Relaxed structures: P63/mmc MoSe2(0001) on R-3m RbTmS2(10-14)

11 cells of MoSe2(0001) on 3 of RbTmS2(10-14), with [5-4-10] along [20-2-1]; the film is strained by +3.6% and −1.8% in the plane and −0.2% along its normal. The learned potential PET-MAD placed the film on the substrate, for up to three pairs of terminations. DFT then relaxed up to 6 Å on each side of the interface, with the rest of the substrate held and the rest of the film rigid, and the same atoms of each slab alone.

The interface (44 Mo, 21 Rb, 42 S, 88 Se and 21 Tm atoms), relaxed in r2SCAN+rVV10:
216
Lattice="0 8.8867 0 -11.9452 0 0 0 0 57.6" pbc="T T F"
Rb -11.94 6.9 6.501
Rb -7.958 6.9 6.501
Rb -3.977 6.9 6.501
S -9.953 0.661 6.558
S -5.971 0.661 6.558
S -1.99 0.661 6.558
Tm -7.963 2.396 7.005
Tm -3.982 2.396 7.005
Tm 0 2.396 7.005
S -9.954 4.309 6.992
S -5.973 4.309 6.992
S -1.991 4.309 6.992
S -7.964 2.485 9.653
S -3.982 2.485 9.653
S 0 2.485 9.653
Tm -9.955 4.403 9.758
Tm -5.973 4.403 9.758
Tm -1.992 4.403 9.758
Rb -9.952 8.766 9.751
Rb -5.971 8.766 9.751
Rb -1.989 8.766 9.751
S -7.964 6.242 9.968
S -3.982 6.242 9.968
S -0.001 6.242 9.968
S -9.954 4.356 12.544
S -5.973 4.356 12.544
S -1.991 4.356 12.544
Rb -7.963 1.751 12.776
Rb -3.982 1.751 12.776
Rb 0 1.751 12.776
Tm -7.963 6.194 12.776
Tm -3.982 6.194 12.776
Tm 0 6.194 12.776
S -9.954 8.032 13.008
S -5.973 8.032 13.008
S -1.991 8.032 13.008
S -7.963 6.14 15.495
S -3.982 6.14 15.495
S 0 6.14 15.495
Rb -9.954 3.535 15.727
Rb -5.973 3.535 15.727
Rb -1.991 3.535 15.727
Tm -9.954 7.978 15.727
Tm -5.973 7.978 15.727
Tm -1.991 7.978 15.727
S -7.963 0.929 15.959
S -3.982 0.929 15.959
S 0 0.929 15.959
S -9.954 7.924 18.446
S -5.973 7.924 18.446
S -1.991 7.924 18.446
Tm -7.963 0.875 18.678
Tm -3.982 0.875 18.678
Tm 0 0.875 18.678
Rb -7.963 5.319 18.678
Rb -3.982 5.319 18.678
Rb 0 5.319 18.678
S -9.954 2.713 18.91
S -5.973 2.713 18.91
S -1.991 2.713 18.91
S -11.944 0.837 21.43
S -7.961 0.839 21.432
S -3.982 0.838 21.43
Tm -9.952 2.64 21.648
Tm -5.972 2.643 21.646
Tm -1.989 2.641 21.642
Rb -9.953 7.167 21.673
Rb -5.972 7.167 21.658
Rb -1.988 7.164 21.659
S -11.941 4.517 21.784
S -7.962 4.521 21.784
S -3.98 4.521 21.778
S -9.948 2.715 24.371
S -5.971 2.73 24.37
S -1.997 2.716 24.356
Tm -11.94 4.566 24.378
Tm -7.956 4.585 24.377
Tm -3.974 4.583 24.369
S -9.952 6.283 24.821
S -5.957 6.304 24.797
S -1.972 6.288 24.8
Rb -7.959 0.124 24.902
Rb -3.976 0.128 24.882
Rb -0.02 0.101 24.88
Se -2.186 0.219 28.059
Se -10.862 1.031 28.083
Se -7.623 1.838 28.086
Se -4.363 2.643 28.057
Se -1.089 3.461 28.051
Se -9.787 4.26 28.073
Se -6.553 5.051 28.078
Se -3.291 5.858 28.056
Se -0.011 6.674 28.055
Se -8.709 7.482 28.079
Se -5.47 8.295 28.069
Mo -9.045 0.488 29.731
Mo -5.79 1.303 29.719
Mo -2.53 2.116 29.699
Mo -11.22 2.923 29.718
Mo -7.971 3.722 29.737
Mo -4.714 4.527 29.716
Mo -1.453 5.345 29.7
Mo -10.139 6.147 29.718
Mo -6.884 6.946 29.719
Mo -3.627 7.756 29.696
Mo -0.361 8.565 29.707
Se -2.195 0.216 31.34
Se -10.886 1.023 31.361
Se -7.615 1.828 31.375
Se -4.352 2.64 31.356
Se -1.11 3.456 31.351
Se -9.802 4.259 31.374
Se -6.533 5.061 31.373
Se -3.279 5.874 31.351
Se -0.028 6.68 31.356
Se -8.707 7.48 31.371
Se -5.443 8.291 31.355
Se -9.016 0.518 34.598
Se -5.759 1.326 34.598
Se -2.501 2.133 34.598
Se -11.188 2.941 34.598
Se -7.931 3.749 34.598
Se -4.673 4.557 34.598
Se -1.415 5.365 34.598
Se -10.102 6.173 34.598
Se -6.845 6.981 34.598
Se -3.587 7.789 34.598
Se -0.329 8.597 34.598
Mo -2.156 0.242 36.249
Mo -10.844 1.05 36.249
Mo -7.586 1.858 36.249
Mo -4.328 2.666 36.249
Mo -1.071 3.473 36.249
Mo -9.758 4.281 36.249
Mo -6.5 5.089 36.249
Mo -3.242 5.897 36.249
Mo -11.93 6.705 36.249
Mo -8.672 7.513 36.249
Mo -5.414 8.321 36.249
Se -9.016 0.518 37.899
Se -5.758 1.326 37.899
Se -2.501 2.133 37.899
Se -11.188 2.941 37.899
Se -7.93 3.749 37.899
Se -4.673 4.557 37.899
Se -1.415 5.365 37.899
Se -10.102 6.173 37.899
Se -6.844 6.981 37.899
Se -3.587 7.789 37.899
Se -0.329 8.597 37.899
Se -2.152 0.235 41.15
Se -10.839 1.042 41.15
Se -7.581 1.85 41.15
Se -4.324 2.658 41.15
Se -1.066 3.466 41.15
Se -9.753 4.274 41.15
Se -6.496 5.082 41.15
Se -3.238 5.89 41.15
Se -11.925 6.698 41.15
Se -8.667 7.506 41.15
Se -5.41 8.313 41.15
Mo -9.012 0.511 42.8
Mo -5.754 1.319 42.8
Mo -2.496 2.126 42.8
Mo -11.184 2.934 42.8
Mo -7.926 3.742 42.8
Mo -4.668 4.55 42.8
Mo -1.41 5.358 42.8
Mo -10.098 6.166 42.8
Mo -6.84 6.974 42.8
Mo -3.582 7.782 42.8
Mo -0.324 8.589 42.8
Se -2.151 0.234 44.451
Se -10.838 1.042 44.451
Se -7.58 1.85 44.451
Se -4.323 2.658 44.451
Se -1.065 3.466 44.451
Se -9.752 4.273 44.451
Se -6.495 5.081 44.451
Se -3.237 5.889 44.451
Se -11.924 6.697 44.451
Se -8.666 7.505 44.451
Se -5.409 8.313 44.451
Se -8.997 0.536 47.739
Se -5.739 1.344 47.739
Se -2.482 2.152 47.739
Se -11.169 2.96 47.739
Se -7.911 3.768 47.739
Se -4.654 4.575 47.739
Se -1.396 5.383 47.739
Se -10.083 6.191 47.739
Se -6.825 6.999 47.739
Se -3.568 7.807 47.739
Se -0.31 8.615 47.739
Mo -2.137 0.261 49.379
Mo -10.825 1.069 49.379
Mo -7.567 1.877 49.379
Mo -4.309 2.685 49.379
Mo -1.051 3.493 49.379
Mo -9.739 4.3 49.379
Mo -6.481 5.108 49.379
Mo -3.223 5.916 49.379
Mo -11.911 6.724 49.379
Mo -8.653 7.532 49.379
Mo -5.395 8.34 49.379
Se -8.995 0.538 51.025
Se -5.737 1.346 51.025
Se -2.479 2.154 51.025
Se -11.167 2.961 51.025
Se -7.909 3.769 51.025
Se -4.651 4.577 51.025
Se -1.393 5.385 51.025
Se -10.081 6.193 51.025
Se -6.823 7.001 51.025
Se -3.565 7.809 51.025
Se -0.307 8.617 51.025

The strained slab of P63/mmc MoSe2(0001) alone (44 Mo and 88 Se atoms), relaxed in r2SCAN+rVV10:
132
Lattice="0 8.8867 0 -11.9452 0 0 0 0 38.4" pbc="T T F"
Se -2.197 0.226 7.718
Se -10.884 1.034 7.717
Se -7.626 1.842 7.717
Se -4.369 2.65 7.718
Se -1.111 3.458 7.718
Se -9.798 4.266 7.717
Se -6.54 5.073 7.717
Se -3.283 5.881 7.718
Se -0.024 6.689 7.718
Se -8.712 7.497 7.717
Se -5.455 8.305 7.717
Mo -9.056 0.501 9.362
Mo -5.799 1.309 9.362
Mo -2.541 2.117 9.362
Mo -11.228 2.925 9.362
Mo -7.97 3.732 9.362
Mo -4.713 4.54 9.362
Mo -1.455 5.349 9.362
Mo -10.142 6.156 9.362
Mo -6.885 6.964 9.362
Mo -3.627 7.772 9.362
Mo -0.369 8.58 9.362
Se -2.196 0.226 11.009
Se -10.883 1.034 11.009
Se -7.626 1.841 11.009
Se -4.369 2.65 11.009
Se -1.11 3.458 11.009
Se -9.797 4.265 11.009
Se -6.54 5.073 11.009
Se -3.283 5.881 11.009
Se -0.024 6.689 11.009
Se -8.712 7.497 11.009
Se -5.455 8.305 11.009
Se -9.036 0.527 14.281
Se -5.778 1.335 14.281
Se -2.52 2.143 14.281
Se -11.207 2.951 14.281
Se -7.95 3.759 14.281
Se -4.692 4.566 14.281
Se -1.434 5.374 14.281
Se -10.121 6.182 14.281
Se -6.864 6.99 14.281
Se -3.606 7.798 14.281
Se -0.348 8.606 14.281
Mo -2.175 0.251 15.931
Mo -10.863 1.059 15.931
Mo -7.605 1.867 15.931
Mo -4.347 2.675 15.931
Mo -1.09 3.483 15.931
Mo -9.777 4.291 15.931
Mo -6.519 5.098 15.931
Mo -3.261 5.906 15.931
Mo -0.004 6.714 15.931
Mo -8.691 7.522 15.931
Mo -5.433 8.33 15.931
Se -9.035 0.527 17.582
Se -5.778 1.335 17.582
Se -2.52 2.143 17.582
Se -11.207 2.951 17.582
Se -7.949 3.759 17.582
Se -4.692 4.566 17.582
Se -1.434 5.374 17.582
Se -10.121 6.182 17.582
Se -6.864 6.99 17.582
Se -3.606 7.798 17.582
Se -0.348 8.606 17.582
Se -2.171 0.244 20.833
Se -10.858 1.052 20.833
Se -7.601 1.86 20.833
Se -4.343 2.667 20.833
Se -1.085 3.475 20.833
Se -9.772 4.283 20.833
Se -6.515 5.091 20.833
Se -3.257 5.899 20.833
Se 0.001 6.707 20.833
Se -8.686 7.515 20.833
Se -5.429 8.323 20.833
Mo -9.031 0.52 22.483
Mo -5.773 1.328 22.483
Mo -2.515 2.136 22.483
Mo -11.203 2.943 22.483
Mo -7.945 3.751 22.483
Mo -4.687 4.559 22.483
Mo -1.429 5.367 22.483
Mo -10.117 6.175 22.483
Mo -6.859 6.983 22.483
Mo -3.601 7.791 22.483
Mo -0.343 8.599 22.483
Se -2.17 0.243 24.134
Se -10.857 1.051 24.134
Se -7.6 1.859 24.134
Se -4.342 2.667 24.134
Se -1.084 3.475 24.134
Se -9.771 4.282 24.134
Se -6.514 5.09 24.134
Se -3.256 5.898 24.134
Se -11.943 6.706 24.134
Se -8.685 7.514 24.134
Se -5.428 8.322 24.134
Se -9.016 0.545 27.422
Se -5.759 1.353 27.422
Se -2.501 2.161 27.422
Se -11.188 2.969 27.422
Se -7.93 3.777 27.422
Se -4.673 4.585 27.422
Se -1.415 5.393 27.422
Se -10.102 6.2 27.422
Se -6.845 7.008 27.422
Se -3.587 7.816 27.422
Se -0.329 8.624 27.422
Mo -2.156 0.27 29.062
Mo -10.844 1.078 29.062
Mo -7.586 1.886 29.062
Mo -4.328 2.694 29.062
Mo -1.071 3.502 29.062
Mo -9.758 4.31 29.062
Mo -6.5 5.117 29.062
Mo -3.243 5.925 29.062
Mo -11.93 6.733 29.062
Mo -8.672 7.541 29.062
Mo -5.414 8.349 29.062
Se -9.014 0.547 30.707
Se -5.756 1.355 30.707
Se -2.498 2.163 30.707
Se -11.186 2.971 30.707
Se -7.928 3.779 30.707
Se -4.67 4.587 30.707
Se -1.413 5.394 30.707
Se -10.1 6.202 30.707
Se -6.842 7.01 30.707
Se -3.584 7.818 30.707
Se -0.327 8.626 30.707
